Relaxed structures: Fm-3m HfN(100) on P4/mmm NbIr(110)

8 cells of HfN(100) on 5 of NbIr(110), with [010] along [1-1-2]; the film is strained by −0.1% and −4.5% in the plane and +0.9% along its normal. The learned potential PET-MAD placed the film on the substrate, for up to three pairs of terminations. DFT then relaxed up to 6 Å on each side of the interface, with the rest of the substrate held and the rest of the film rigid, and the same atoms of each slab alone.

The interface (48 Hf, 30 Ir, 48 N and 30 Nb atoms), relaxed in r2SCAN+rVV10:
156
Lattice="-7.714 4.0346 0 -3.857 -8.0692 0 0 0 38.4" pbc="T T F"
Nb -7.711 -6.048 7.018
Nb -3.854 -6.048 7.018
Nb -7.711 -2.013 7.018
Nb -3.854 -2.013 7.018
Nb -7.711 2.021 7.018
Ir -9.642 -4.032 7.12
Ir -5.785 -4.032 7.12
Ir -1.928 -4.032 7.12
Ir -5.785 0.002 7.12
Ir -1.928 0.002 7.12
Ir -5.788 -6.05 9.047
Ir -9.645 -2.016 9.047
Ir -5.788 -2.016 9.047
Ir -1.931 -2.016 9.047
Ir -5.788 2.019 9.047
Nb -3.855 -8.065 9.066
Nb -7.712 -4.031 9.066
Nb -3.855 -4.031 9.066
Nb -7.712 0.004 9.066
Nb -3.855 0.004 9.066
Nb -7.717 -6.048 11.085
Nb -3.86 -6.048 11.085
Ir -9.645 -4.033 11.095
Ir -5.788 -4.033 11.095
Ir -1.931 -4.033 11.095
Nb -7.717 -2.014 11.085
Nb -3.86 -2.014 11.085
Ir -5.788 0.002 11.095
Ir -1.931 0.002 11.095
Nb -7.717 2.021 11.085
Nb -3.849 -4.086 13.028
Nb -3.876 0.063 13.038
Ir -5.792 -6.047 13.118
Ir -9.606 -2.016 13.114
Ir -5.818 -2.018 13.121
Ir -1.913 -2.016 13.103
Nb -0.001 -0.001 13.127
Ir -5.804 2.022 13.126
Nb -7.725 -4.045 13.16
Nb -7.709 0.009 13.176
Nb -3.853 -1.989 14.907
Nb -3.875 -6.183 15.052
Nb -7.675 -5.937 15.127
Ir -9.656 -4.028 15.138
Ir -9.641 -0.049 15.139
Ir -5.692 -4.065 15.162
Nb -7.649 -2.001 15.243
Ir -2.032 0.032 15.16
Ir -5.789 0.058 15.172
Nb -7.797 1.97 15.191
Nb -3.683 -4.276 17.085
Ir -9.702 -2.221 17.146
Ir -2.314 -2.052 17.104
Ir -5.409 -1.965 17.081
Ir -5.761 2.243 17.131
Nb -7.375 -3.726 17.25
Nb -0.334 -0.37 17.195
Nb -4.039 0.336 17.166
Ir -5.669 -6.092 17.267
Nb -7.7 -0.032 17.317
Hf -3.768 -7.037 19.621
Hf -7.72 -5.236 19.583
Hf -1.951 -3.065 19.562
Hf -8.689 -2.105 19.643
Hf -5.713 -1.157 19.568
Hf -6.676 1.943 19.625
Hf -4.879 -4.1 19.696
Hf -2.757 -0.119 19.699
N -7.68 -0.082 19.808
N -6.806 -3.158 19.912
N -0.844 -1.05 19.936
N -2.901 -5.044 20.015
N -4.737 0.825 19.951
N -5.748 -6.14 20.067
N -9.606 -4.122 20.092
N -3.826 -2.103 20.104
N -3.817 -7.132 22.121
N -7.682 -5.148 22.12
N -4.805 -4.117 22.121
Hf -6.741 -3.121 22.148
N -1.879 -3.099 22.107
N -8.652 -2.091 22.101
N -5.767 -1.11 22.095
Hf -7.679 -0.084 22.091
N -2.84 -0.092 22.116
Hf -4.777 0.893 22.149
N -6.702 1.915 22.095
Hf -5.749 -6.138 22.18
Hf -2.863 -5.103 22.169
Hf -9.607 -4.124 22.169
Hf -3.823 -2.106 22.191
Hf -0.905 -1.09 22.157
Hf -8.643 -2.102 24.443
Hf -5.754 -1.097 24.448
Hf -6.713 1.923 24.441
Hf -3.817 -7.147 24.462
N -5.752 -6.141 24.513
Hf -7.683 -5.136 24.46
N -2.856 -5.131 24.515
N -9.607 -4.125 24.533
Hf -4.792 -4.122 24.457
N -6.719 -3.112 24.491
Hf -1.89 -3.114 24.455
N -3.822 -2.106 24.535
N -0.926 -1.102 24.498
N -7.679 -0.089 24.456
Hf -2.855 -0.09 24.453
N -4.789 0.919 24.501
N -3.822 -7.151 26.758
Hf -5.75 -6.142 26.758
N -7.679 -5.133 26.758
Hf -2.858 -5.133 26.758
Hf -9.607 -4.125 26.758
N -4.786 -4.125 26.758
Hf -6.715 -3.116 26.758
N -1.893 -3.116 26.758
N -8.643 -2.108 26.758
Hf -3.822 -2.107 26.758
N -5.75 -1.099 26.758
Hf -0.929 -1.099 26.758
Hf -7.679 -0.09 26.758
N -2.858 -0.09 26.758
Hf -4.786 0.918 26.758
N -6.715 1.927 26.758
Hf -3.82 -7.151 29.026
N -5.748 -6.142 29.037
Hf -7.678 -5.134 29.026
N -2.855 -5.133 29.037
N -9.605 -4.125 29.037
Hf -4.785 -4.125 29.026
N -6.712 -3.116 29.037
Hf -1.892 -3.117 29.026
Hf -8.642 -2.108 29.026
N -3.819 -2.108 29.037
Hf -5.749 -1.099 29.026
N -0.927 -1.099 29.037
N -7.676 -0.09 29.037
Hf -2.856 -0.091 29.026
N -4.784 0.918 29.037
Hf -6.713 1.926 29.026
Hf -5.746 -6.142 31.201
Hf -2.853 -5.133 31.201
Hf -9.603 -4.125 31.201
Hf -6.71 -3.116 31.201
Hf -3.817 -2.107 31.201
Hf -0.924 -1.099 31.201
Hf -7.674 -0.09 31.201
Hf -4.781 0.919 31.201
N -3.816 -7.15 31.427
N -7.673 -5.133 31.427
N -4.781 -4.124 31.427
N -1.888 -3.116 31.427
N -8.638 -2.107 31.427
N -5.745 -1.098 31.427
N -2.852 -0.09 31.427
N -6.709 1.927 31.427

The strained slab of Fm-3m HfN(100) alone (48 Hf and 48 N atoms), relaxed in r2SCAN+rVV10:
96
Lattice="-7.714 4.0346 0 -3.857 -8.0692 0 0 0 25.6" pbc="T T F"
N -5.706 -6.165 7.052
N -2.813 -5.156 7.052
N -9.563 -4.148 7.052
N -6.67 -3.139 7.052
N -3.777 -2.13 7.052
N -0.884 -1.122 7.052
N -7.634 -0.113 7.052
N -4.742 0.896 7.052
Hf -3.777 -7.174 7.171
Hf -7.634 -5.156 7.171
Hf -4.741 -4.148 7.171
Hf -1.849 -3.139 7.171
Hf -8.598 -2.13 7.171
Hf -5.706 -1.122 7.171
Hf -2.813 -0.113 7.171
Hf -6.67 1.904 7.171
N -3.777 -7.174 9.253
N -7.634 -5.157 9.253
N -4.741 -4.148 9.253
N -1.848 -3.139 9.253
N -8.598 -2.13 9.253
N -5.705 -1.122 9.252
N -2.813 -0.113 9.253
N -6.67 1.904 9.253
Hf -5.705 -6.165 9.461
Hf -2.813 -5.157 9.461
Hf -9.562 -4.148 9.461
Hf -6.67 -3.139 9.461
Hf -3.777 -2.131 9.461
Hf -0.884 -1.122 9.461
Hf -7.634 -0.113 9.461
Hf -4.741 0.895 9.461
Hf -3.776 -7.175 11.586
Hf -7.633 -5.158 11.586
Hf -4.741 -4.149 11.586
Hf -1.848 -3.14 11.586
Hf -8.598 -2.132 11.586
Hf -5.705 -1.123 11.586
Hf -2.812 -0.114 11.586
Hf -6.669 1.903 11.586
N -5.705 -6.166 11.752
N -2.812 -5.158 11.752
N -9.562 -4.149 11.752
N -6.669 -3.14 11.752
N -3.776 -2.132 11.752
N -0.884 -1.123 11.752
N -7.633 -0.114 11.752
N -4.741 0.894 11.752
N -3.776 -7.176 13.932
Hf -5.704 -6.167 13.932
N -7.633 -5.159 13.932
Hf -2.812 -5.159 13.932
N -4.74 -4.15 13.932
Hf -9.561 -4.15 13.932
Hf -6.668 -3.141 13.932
N -1.847 -3.141 13.932
N -8.597 -2.133 13.932
Hf -3.776 -2.133 13.932
N -5.704 -1.124 13.932
Hf -0.883 -1.124 13.932
Hf -7.633 -0.115 13.932
N -2.812 -0.115 13.932
Hf -4.74 0.893 13.932
N -6.668 1.902 13.932
Hf -3.774 -7.177 16.2
N -5.702 -6.167 16.211
Hf -7.631 -5.159 16.2
N -2.809 -5.159 16.211
N -9.559 -4.15 16.211
Hf -4.739 -4.151 16.2
N -6.666 -3.141 16.211
Hf -1.846 -3.142 16.2
Hf -8.596 -2.133 16.2
N -3.773 -2.133 16.211
Hf -5.703 -1.125 16.2
N -0.88 -1.124 16.211
N -7.63 -0.116 16.211
Hf -2.81 -0.116 16.2
N -4.737 0.893 16.211
Hf -6.667 1.901 16.2
Hf -5.699 -6.167 18.375
Hf -2.807 -5.158 18.375
Hf -9.556 -4.15 18.375
Hf -6.664 -3.141 18.375
Hf -3.771 -2.132 18.375
Hf -0.878 -1.124 18.375
Hf -7.628 -0.115 18.375
Hf -4.735 0.893 18.375
N -3.77 -7.175 18.601
N -7.627 -5.158 18.601
N -4.734 -4.15 18.601
N -1.842 -3.141 18.601
N -8.591 -2.132 18.601
N -5.699 -1.124 18.601
N -2.806 -0.115 18.601
N -6.663 1.902 18.601
